Relaxed structures from a DFT study of Ta on Au's site at the coherent twin boundary on (111) in Au (Fm-3m)

They can include metastable forms and reference structures, such as a clean host or a free molecule. Learned potentials proposed many of the starting structures, and made any amorphous part.

A guest at one site (Au167Ta), relaxed in r2SCAN:
168
Lattice="8.7494 -5.0515 0 0 10.1029 0 0 0 33.4003" pbc="T T T"
Au 4.376 -0.842 2.346
Au 7.29 -0.841 2.346
Au 5.832 1.683 2.346
Au 1.459 4.211 2.346
Au 4.373 4.21 2.346
Au 2.917 6.734 2.346
Au 5.839 -3.371 2.363
Au 1.458 -0.842 2.357
Au 0 1.684 2.357
Au 2.91 1.68 2.363
Au 7.291 4.21 2.357
Au 0 6.743 2.363
Au 2.947 -1.701 4.718
Au 5.843 -1.686 4.736
Au 4.368 0.835 4.736
Au 7.288 0.851 4.736
Au 0 3.403 4.718
Au 2.907 3.366 4.736
Au 5.803 3.35 4.718
Au 1.461 5.903 4.736
Au 4.381 5.886 4.736
Au 7.317 -4.224 4.775
Au 1.432 0.827 4.775
Au 0 8.449 4.775
Au 7.324 -2.56 7.128
Au 4.386 -2.532 7.128
Ta 0 0 7.128
Au 2.87 -0.011 7.128
Au 5.833 0 7.128
Au 1.425 2.491 7.128
Au 4.364 2.519 7.128
Au 7.305 2.571 7.128
Au 5.879 5.04 7.128
Au 0 5.064 7.128
Au 2.916 5.051 7.128
Au 1.445 7.623 7.128
Au 7.317 -4.224 9.481
Au 2.947 -1.701 9.539
Au 5.843 -1.686 9.52
Au 1.432 0.827 9.481
Au 4.368 0.835 9.52
Au 7.288 0.851 9.52
Au 0 3.403 9.539
Au 2.907 3.366 9.52
Au 5.803 3.35 9.539
Au 1.461 5.903 9.52
Au 4.381 5.886 9.52
Au 0 8.449 9.481
Au 5.839 -3.371 11.894
Au 1.458 -0.842 11.9
Au 4.376 -0.842 11.911
Au 7.29 -0.841 11.911
Au 0 1.684 11.9
Au 2.91 1.68 11.894
Au 5.832 1.683 11.911
Au 1.459 4.211 11.911
Au 4.373 4.21 11.911
Au 7.291 4.21 11.9
Au 0 6.743 11.894
Au 2.917 6.734 11.911
Au 4.373 -2.525 14.294
Au 7.29 -2.526 14.284
Au 0 0 14.284
Au 2.917 0.001 14.284
Au 5.833 0 14.292
Au 1.459 2.525 14.284
Au 4.376 2.527 14.294
Au 7.292 2.525 14.284
Au 0 5.049 14.294
Au 2.916 5.051 14.292
Au 5.833 5.053 14.284
Au 1.457 7.576 14.284
Au 7.292 -4.21 16.665
Au 2.913 -1.682 16.672
Au 5.834 -1.685 16.67
Au 1.457 0.841 16.665
Au 4.373 0.841 16.67
Au 7.292 0.844 16.67
Au 0 3.363 16.672
Au 2.915 3.366 16.67
Au 5.837 3.37 16.672
Au 1.458 5.895 16.67
Au 4.376 5.893 16.67
Au 0 8.42 16.665
Au 5.833 -3.368 19.053
Au 1.456 -0.841 19.054
Au 4.375 -0.844 19.051
Au 7.293 -0.841 19.051
Au 0 1.681 19.054
Au 2.916 1.683 19.053
Au 5.832 1.685 19.051
Au 1.457 4.21 19.051
Au 4.375 4.208 19.051
Au 7.294 4.211 19.054
Au 0 6.736 19.053
Au 2.918 6.736 19.051
Au 4.377 -2.527 21.438
Au 7.292 -2.524 21.434
Au 0 0 21.44
Au 2.917 -0.001 21.434
Au 5.833 0 21.431
Au 1.458 2.527 21.434
Au 4.373 2.525 21.438
Au 7.29 2.526 21.434
Au 0 5.054 21.438
Au 2.916 5.051 21.431
Au 5.832 5.05 21.434
Au 1.46 7.577 21.434
Au 7.29 -4.209 23.828
Au 2.916 -1.684 23.828
Au 5.835 -1.683 23.828
Au 1.459 0.842 23.828
Au 4.375 0.839 23.828
Au 7.289 0.843 23.828
Au 0 3.367 23.828
Au 2.914 3.369 23.828
Au 5.833 3.368 23.828
Au 1.461 5.895 23.828
Au 4.375 5.891 23.828
Au 0 8.418 23.828
Au 4.377 -2.527 26.219
Au 7.292 -2.524 26.223
Au 0 0 26.217
Au 2.917 -0.001 26.223
Au 5.833 0 26.226
Au 1.458 2.527 26.223
Au 4.373 2.525 26.219
Au 7.29 2.526 26.223
Au 0 5.054 26.219
Au 2.916 5.051 26.226
Au 5.832 5.05 26.223
Au 1.46 7.577 26.223
Au 5.833 -3.368 28.604
Au 1.456 -0.841 28.603
Au 4.375 -0.844 28.606
Au 7.293 -0.841 28.606
Au 0 1.681 28.603
Au 2.916 1.683 28.604
Au 5.832 1.685 28.606
Au 1.457 4.21 28.606
Au 4.375 4.208 28.606
Au 7.294 4.211 28.603
Au 0 6.736 28.604
Au 2.918 6.736 28.606
Au 7.292 -4.21 30.991
Au 2.913 -1.682 30.985
Au 5.834 -1.685 30.986
Au 1.457 0.841 30.991
Au 4.373 0.841 30.986
Au 7.292 0.844 30.986
Au 0 3.363 30.985
Au 2.915 3.366 30.986
Au 5.837 3.37 30.985
Au 1.458 5.895 30.986
Au 4.376 5.893 30.986
Au 0 8.42 30.991
Au 4.373 -2.525 33.363
Au 7.29 -2.526 33.373
Au 0 0 33.373
Au 2.917 0.001 33.373
Au 5.833 0 33.365
Au 1.459 2.525 33.373
Au 4.376 2.527 33.363
Au 7.292 2.525 33.373
Au 0 5.049 33.363
Au 2.916 5.051 33.365
Au 5.833 5.053 33.373
Au 1.457 7.576 33.373

A guest at one site (Au167Ta), relaxed in r2SCAN:
168
Lattice="8.7494 -5.0515 0 0 10.1029 0 0 0 33.4003" pbc="T T T"
Au 4.41 -0.862 2.329
Au 7.256 4.189 2.329
Au 1.458 4.25 2.329
Au 1.458 -0.814 2.393
Au 7.305 -0.844 2.356
Au 0.024 1.67 2.393
Au 2.892 1.67 2.393
Au 5.824 1.673 2.356
Au 8.744 1.697 2.356
Au 4.361 4.207 2.356
Au 2.921 6.749 2.356
Au 5.842 6.724 2.356
Au 7.338 -4.21 4.735
Au 5.834 -1.684 4.735
Au 2.893 -1.643 4.735
Ta 1.458 0.842 4.736
Au 4.328 0.842 4.735
Au 7.291 0.842 4.733
Au 0.024 3.327 4.735
Au 2.893 3.327 4.735
Au 5.832 3.367 4.735
Au 1.458 5.895 4.735
Au 4.375 5.893 4.733
Au 0.023 8.46 4.735
Au 0.029 0.017 7.087
Au 2.888 0.017 7.087
Au 5.821 0.012 7.123
Au 8.745 -0.016 7.123
Au 1.458 2.493 7.087
Au 7.308 2.53 7.123
Au 2.921 5.035 7.123
Au 5.845 5.063 7.123
Au 4.358 7.582 7.123
Au 7.252 -2.503 7.154
Au 4.414 2.549 7.154
Au 1.458 7.532 7.154
Au 2.919 -1.68 9.519
Au 5.827 -1.68 9.527
Au 1.458 0.842 9.518
Au 4.372 0.837 9.519
Au 7.291 0.842 9.516
Au 0.005 3.368 9.519
Au 2.911 3.368 9.519
Au 5.839 3.371 9.527
Au 8.747 3.372 9.519
Au 1.458 5.887 9.527
Au 4.375 5.893 9.516
Au 7.293 5.889 9.519
Au 5.829 -3.364 11.904
Au 1.458 -0.843 11.9
Au 4.372 -0.84 11.908
Au 7.286 -0.84 11.904
Au -0.001 1.684 11.9
Au 2.917 1.684 11.9
Au 5.837 1.687 11.904
Au 1.458 4.207 11.908
Au 4.379 4.211 11.904
Au 7.294 4.211 11.908
Au 0.001 6.73 11.904
Au 2.916 6.73 11.904
Au 7.291 -2.526 14.283
Au 0.001 0 14.286
Au 2.916 0 14.286
Au 5.831 0.004 14.288
Au 8.747 -0.004 14.288
Au 1.458 2.525 14.286
Au 4.375 2.526 14.283
Au 7.296 2.526 14.288
Au 2.919 5.048 14.288
Au 5.835 5.055 14.288
Au 1.458 7.577 14.283
Au 4.37 7.577 14.288
Au 7.292 -4.209 16.671
Au 2.915 -1.683 16.671
Au 5.833 -1.684 16.665
Au 1.458 0.842 16.668
Au 4.373 0.843 16.671
Au 7.291 0.842 16.671
Au 0 3.366 16.671
Au 2.916 3.366 16.671
Au 5.833 3.368 16.665
Au 1.458 5.893 16.665
Au 4.375 5.893 16.671
Au 0.001 8.42 16.671
Au 5.833 -3.366 19.052
Au 1.458 -0.84 19.055
Au 4.375 -0.842 19.052
Au 7.29 -0.843 19.052
Au 0.002 1.683 19.055
Au 2.915 1.683 19.055
Au 5.833 1.685 19.052
Au 1.458 4.21 19.052
Au 4.376 4.209 19.052
Au 7.291 4.209 19.052
Au 0.001 6.735 19.052
Au 2.915 6.735 19.052
Au 7.292 -2.526 21.435
Au 2.918 -0.001 21.436
Au 5.833 0.002 21.434
Au 8.748 0 21.434
Au 1.458 2.528 21.436
Au 4.374 2.525 21.435
Au 7.292 2.525 21.434
Au 2.918 5.051 21.434
Au 5.832 5.053 21.434
Au 8.748 5.05 21.436
Au 1.458 7.578 21.435
Au 4.374 7.576 21.434
Au 2.918 -1.684 23.83
Au 5.834 -1.684 23.826
Au 1.458 0.842 23.823
Au 4.376 0.841 23.83
Au 7.291 0.842 23.833
Au 0 3.369 23.83
Au 2.916 3.369 23.83
Au 5.832 3.367 23.826
Au 8.748 3.367 23.83
Au 1.458 5.895 23.826
Au 4.375 5.893 23.833
Au 7.29 5.893 23.83
Au 4.376 -2.525 26.223
Au 7.292 -2.526 26.222
Au 0.002 0.001 26.222
Au 2.914 0.001 26.222
Au 5.833 -0.002 26.223
Au 1.458 2.523 26.222
Au 4.374 2.525 26.222
Au 7.29 2.527 26.223
Au 5.833 5.05 26.223
Au 0.002 5.052 26.223
Au 2.915 5.052 26.223
Au 1.458 7.578 26.222
Au 5.835 -3.369 28.604
Au 1.458 -0.841 28.61
Au 4.372 -0.84 28.604
Au 7.293 -0.843 28.604
Au 0.001 1.683 28.61
Au 2.916 1.683 28.61
Au 5.831 1.683 28.604
Au 1.458 4.206 28.604
Au 4.373 4.208 28.604
Au 7.294 4.211 28.604
Au 0 6.737 28.604
Au 2.916 6.737 28.604
Au 7.292 -4.209 30.993
Au 2.915 -1.684 30.993
Au 5.832 -1.683 30.98
Au 1.458 0.842 30.992
Au 4.374 0.843 30.993
Au 7.291 0.842 30.98
Au 0 3.367 30.993
Au 2.917 3.367 30.993
Au 5.834 3.368 30.98
Au 1.458 5.892 30.98
Au 4.375 5.893 30.98
Au 0.001 8.419 30.993
Au 7.296 -2.529 33.381
Au 0 0 33.378
Au 2.916 0 33.378
Au 5.837 0 33.362
Au 8.747 0.003 33.362
Au 1.458 2.525 33.378
Au 4.37 2.523 33.381
Au 7.29 2.522 33.362
Au 2.919 5.054 33.362
Au 5.829 5.052 33.362
Au 1.458 7.583 33.381
Au 4.376 7.574 33.362

A guest at one site (Au167Ta), relaxed in r2SCAN:
168
Lattice="8.7494 -5.0515 0 0 10.1029 0 0 0 33.4003" pbc="T T T"
Au 2.916 0.027 0.01
Au 1.482 2.512 0.01
Au 4.351 2.512 0.01
Au 5.833 -3.368 2.352
Au 1.481 -0.802 2.352
Au 4.352 -0.802 2.352
Au 7.291 -0.842 2.352
Au 0.046 1.684 2.352
Ta 2.916 1.684 2.353
Au 5.787 1.684 2.352
Au 1.481 4.17 2.352
Au 4.352 4.17 2.352
Au 7.291 4.209 2.352
Au 0 6.735 2.352
Au 2.916 6.735 2.352
Au 7.3 -4.198 4.73
Au 5.819 -1.682 4.73
Au 1.482 0.855 4.694
Au 4.351 0.855 4.694
Au 7.283 0.853 4.73
Au 2.916 3.341 4.694
Au 1.453 5.88 4.73
Au 4.38 5.88 4.73
Au 0.014 8.421 4.73
Au 8.714 -1.663 4.758
Au 5.868 3.388 4.758
Au 2.916 8.378 4.758
Au 7.288 -2.525 7.137
Au 0.005 0.003 7.114
Au 2.916 0.002 7.119
Au 5.828 0.003 7.114
Au 8.747 0.002 7.137
Au 1.46 2.525 7.119
Au 4.373 2.525 7.119
Au 7.294 2.527 7.137
Au 2.916 5.045 7.114
Au 5.835 5.054 7.137
Au 1.457 7.574 7.137
Au 4.376 7.574 7.137
Au 2.916 -1.684 9.523
Au 5.835 -1.684 9.524
Au 1.458 0.842 9.515
Au 4.375 0.842 9.515
Au 7.292 0.84 9.524
Au 0 3.368 9.523
Au 2.916 3.368 9.515
Au 5.833 3.368 9.523
Au 8.747 3.367 9.524
Au 1.459 5.895 9.524
Au 4.374 5.895 9.524
Au 7.29 5.892 9.524
Au 5.833 -3.368 11.913
Au 1.458 -0.841 11.901
Au 4.374 -0.841 11.901
Au 7.291 -0.842 11.905
Au 0.001 1.684 11.901
Au 2.916 1.684 11.9
Au 5.832 1.684 11.901
Au 1.459 4.209 11.901
Au 4.374 4.209 11.901
Au 7.292 4.21 11.905
Au 0 6.735 11.913
Au 2.916 6.735 11.905
Au 4.373 -2.523 14.288
Au 7.294 -2.526 14.288
Au 0.001 0.001 14.286
Au 2.916 0.002 14.286
Au 5.832 0.001 14.286
Au 1.46 2.525 14.286
Au 4.373 2.525 14.286
Au 7.289 2.526 14.288
Au 0.001 5.049 14.288
Au 2.916 5.05 14.286
Au 5.832 5.049 14.288
Au 1.46 7.579 14.288
Au 7.292 -4.21 16.668
Au 5.833 -1.683 16.668
Au 8.748 -1.683 16.672
Au 1.459 0.842 16.67
Au 4.374 0.842 16.67
Au 7.291 0.842 16.668
Au 2.916 3.367 16.67
Au 5.834 3.368 16.672
Au 1.458 5.893 16.668
Au 4.374 5.893 16.668
Au 0 8.42 16.668
Au 2.916 8.418 16.672
Au 5.833 -3.368 19.052
Au 1.457 -0.842 19.053
Au 4.376 -0.842 19.053
Au 7.291 -0.842 19.053
Au -0.001 1.683 19.053
Au 2.916 1.684 19.052
Au 5.834 1.683 19.053
Au 1.459 4.21 19.053
Au 4.374 4.21 19.053
Au 7.291 4.209 19.053
Au 0 6.735 19.052
Au 2.916 6.736 19.053
Au 4.375 -2.525 21.436
Au 7.292 -2.526 21.436
Au -0.001 0 21.435
Au 2.916 0.001 21.433
Au 5.834 0 21.435
Au 1.459 2.525 21.433
Au 4.374 2.525 21.433
Au 7.291 2.525 21.436
Au 0 5.051 21.436
Au 2.916 5.052 21.435
Au 5.832 5.051 21.436
Au 1.458 7.578 21.436
Au 2.916 -1.683 23.83
Au 5.834 -1.683 23.83
Au 1.461 0.843 23.828
Au 4.372 0.843 23.828
Au 7.291 0.84 23.83
Au 0.001 3.367 23.83
Au 2.916 3.365 23.828
Au 5.832 3.367 23.83
Au 8.748 3.369 23.83
Au 1.46 5.894 23.83
Au 4.373 5.894 23.83
Au 7.292 5.892 23.83
Au 4.375 -2.524 26.222
Au 7.293 -2.527 26.222
Au 0.003 0.002 26.221
Au 2.916 0.001 26.227
Au 5.83 0.002 26.221
Au 1.459 2.525 26.227
Au 4.374 2.525 26.227
Au 7.289 2.524 26.222
Au 2.916 5.048 26.221
Au 0.002 5.051 26.222
Au 5.831 5.051 26.222
Au 1.458 7.579 26.222
Au 5.833 -3.368 28.597
Au 1.46 -0.842 28.61
Au 4.373 -0.842 28.61
Au 7.29 -0.841 28.597
Au 0.001 1.685 28.61
Au 2.916 1.684 28.61
Au 5.832 1.685 28.61
Au 1.458 4.208 28.61
Au 4.375 4.208 28.61
Au 7.293 4.21 28.597
Au 0 6.735 28.597
Au 2.916 6.734 28.597
Au 2.916 -1.678 30.998
Au 5.835 -1.687 30.979
Au 1.459 0.842 30.996
Au 4.374 0.842 30.996
Au 7.295 0.842 30.979
Au 0.005 3.365 30.998
Au 2.916 3.367 30.996
Au 5.828 3.365 30.998
Au 8.748 3.364 30.979
Au 1.456 5.897 30.979
Au 4.377 5.897 30.979
Au 7.287 5.894 30.979
Au 5.869 -0.021 33.346
Au 8.713 5.031 33.346
Au 2.916 5.093 33.346
Au 4.38 -2.512 33.374
Au 7.3 -2.537 33.374
Au 7.282 2.514 33.374
Au 0.014 5.05 33.374
Au 5.818 5.05 33.374
Au 1.453 7.591 33.374

A guest at one site (Au167Ta), relaxed in r2SCAN:
168
Lattice="8.7494 -5.0515 0 0 10.1029 0 0 0 33.4003" pbc="T T T"
Au 7.286 -0.855 2.347
Au 1.435 -0.828 2.311
Au 4.366 -0.831 2.347
Au 0 1.657 2.311
Au 5.847 1.686 2.347
Au 1.464 4.197 2.347
Au 4.383 4.221 2.347
Au 7.315 4.223 2.311
Au 2.903 6.737 2.347
Au 5.798 -3.347 2.375
Au 2.952 1.704 2.375
Au 0 6.695 2.375
Au 7.292 -4.21 4.725
Au 2.912 -1.681 4.722
Au 5.832 -1.68 4.742
Au 1.458 0.842 4.725
Au 4.378 0.841 4.742
Au 7.289 0.839 4.742
Au 0 3.362 4.722
Au 2.918 3.371 4.742
Au 5.838 3.37 4.722
Au 1.461 5.891 4.742
Au 4.371 5.893 4.742
Au 0 8.42 4.725
Au 4.378 -2.528 7.134
Au 7.294 -2.525 7.121
Au 0 0 7.123
Au 2.916 -0.003 7.121
Au 5.833 0 7.136
Au 1.456 2.526 7.121
Au 4.371 2.524 7.134
Au 7.289 2.528 7.121
Au 5.834 5.049 7.121
Au 0 5.056 7.134
Au 2.916 5.051 7.136
Au 1.46 7.579 7.121
Au 7.292 -4.21 9.516
Au 2.916 -1.684 9.517
Au 5.836 -1.685 9.524
Au 1.457 0.841 9.516
Au 4.372 0.84 9.524
Au 7.29 0.845 9.524
Au 0 3.367 9.517
Au 2.913 3.366 9.524
Au 5.833 3.368 9.517
Au 1.459 5.897 9.524
Au 4.377 5.891 9.524
Au 0 8.42 9.516
Au 5.834 -3.368 11.904
Au 1.457 -0.841 11.903
Au 4.373 -0.844 11.903
Au 7.294 -0.842 11.903
Au 0 1.682 11.903
Au 2.916 1.683 11.904
Au 5.832 1.686 11.903
Au 1.456 4.21 11.903
Au 4.376 4.207 11.903
Au 7.293 4.21 11.903
Au 0 6.736 11.904
Au 2.918 6.738 11.903
Au 4.375 -2.526 14.292
Au 7.291 -2.525 14.286
Au 0 0 14.289
Au 2.917 0 14.286
Au 5.833 0 14.282
Au 1.458 2.526 14.286
Au 4.374 2.525 14.292
Au 7.291 2.525 14.286
Au 0 5.052 14.292
Au 2.916 5.051 14.282
Au 5.832 5.051 14.286
Au 1.459 7.577 14.286
Au 7.291 -4.209 16.669
Au 2.915 -1.683 16.67
Au 5.835 -1.682 16.67
Au 1.459 0.842 16.669
Au 4.375 0.84 16.67
Au 7.289 0.843 16.67
Au 0 3.366 16.67
Au 2.915 3.369 16.67
Au 5.834 3.368 16.67
Au 1.46 5.894 16.67
Au 4.374 5.891 16.67
Au 0 8.419 16.669
Au 5.83 -3.366 19.051
Au 1.457 -0.841 19.053
Au 4.374 -0.842 19.054
Au 7.292 -0.842 19.054
Au 0 1.682 19.053
Au 2.919 1.685 19.051
Au 5.833 1.685 19.054
Au 1.458 4.209 19.054
Au 4.375 4.209 19.054
Au 7.293 4.21 19.053
Au 0 6.732 19.051
Au 2.916 6.736 19.054
Au 4.375 -2.526 21.438
Au 7.291 -2.527 21.434
Au 0 0 21.439
Au 2.915 0.001 21.434
Au 5.833 0 21.436
Au 1.458 2.524 21.434
Au 4.375 2.526 21.438
Au 7.293 2.527 21.434
Au 0 5.051 21.438
Au 2.916 5.051 21.436
Au 5.834 5.052 21.434
Au 1.457 7.578 21.434
Au 7.292 -4.21 23.834
Au 2.913 -1.682 23.829
Au 5.833 -1.685 23.828
Au 1.458 0.842 23.834
Au 4.374 0.842 23.828
Au 7.292 0.843 23.828
Au 0 3.364 23.829
Au 2.916 3.367 23.828
Au 5.836 3.369 23.829
Au 1.458 5.894 23.828
Au 4.376 5.893 23.828
Au 0 8.42 23.834
Au 4.373 -2.525 26.216
Au 7.291 -2.527 26.228
Au 0 0 26.228
Au 2.916 0.001 26.228
Au 5.833 0 26.216
Au 1.459 2.524 26.228
Au 4.376 2.527 26.216
Au 7.293 2.526 26.228
Au 0 5.05 26.216
Au 2.916 5.051 26.216
Au 5.834 5.053 26.228
Au 1.457 7.577 26.228
Au 5.838 -3.37 28.616
Au 1.458 -0.841 28.614
Au 4.378 -0.841 28.597
Au 7.289 -0.839 28.597
Au 0 1.683 28.614
Au 2.912 1.681 28.616
Au 5.832 1.68 28.597
Au 1.461 4.212 28.597
Au 4.371 4.21 28.597
Au 7.292 4.21 28.614
Au 0 6.741 28.616
Au 2.918 6.732 28.597
Au 7.315 -4.223 31.028
Au 2.952 -1.704 30.964
Au 5.847 -1.686 30.992
Au 1.435 0.828 31.028
Au 4.366 0.831 30.992
Au 7.286 0.855 30.992
Au 5.798 3.347 30.964
Au 0 3.408 30.964
Au 2.902 3.366 30.992
Au 1.464 5.907 30.992
Au 4.383 5.882 30.992
Au 0 8.446 31.028
Au 7.314 -2.565 33.37
Au 4.375 -2.526 33.37
Ta 0 0 33.37
Au 2.871 0 33.37
Au 5.833 0 33.369
Au 1.435 2.486 33.37
Au 4.375 2.526 33.37
Au 7.314 2.566 33.37
Au 0 5.052 33.37
Au 2.916 5.051 33.369
Au 5.879 5.051 33.37
Au 1.435 7.617 33.37
